Relaxed surfaces of La5SbITe3 (I4mm)

Miller indices refer to the conventional cell with roughly a = 4.6 Å, c = 32.8 Å. A slab's termination, or an adsorbate's site, needn't be the most stable one. Unless it was free, the lattice is the bulk crystal's, which may come from another functional.

A (001) slab (1 I, 5 La, 1 Sb and 3 Te atoms), relaxed in r2SCAN+rVV10 with the first 2 atoms held:
10
Lattice="4.5723 0 0 0 4.5723 0 0 0 28.6841" pbc="T T F"
Te 0 0 14.299
La 2.286 2.286 14.456
Te 0 0 7.604
La 2.286 2.286 8.101
La 0 0 10.922
Te 2.286 2.286 11.23
Sb 2.286 2.286 17.539
La 0 0 17.715
La 2.286 2.286 20.562
I 0 0 21.238

A (001) slab (1 I, 5 La, 1 Sb and 3 Te atoms), relaxed in r2SCAN+rVV10 with the first 2 atoms held:
10
Lattice="4.5723 0 0 0 4.5723 0 0 0 28.7409" pbc="T T F"
La 2.286 2.286 14.314
I 0 0 14.385
Te 0 0 7.67
La 2.286 2.286 8.103
La 0 0 11.01
Sb 2.286 2.286 11.184
Te 2.286 2.286 17.501
La 0 0 17.86
La 2.286 2.286 20.616
Te 0 0 21.15
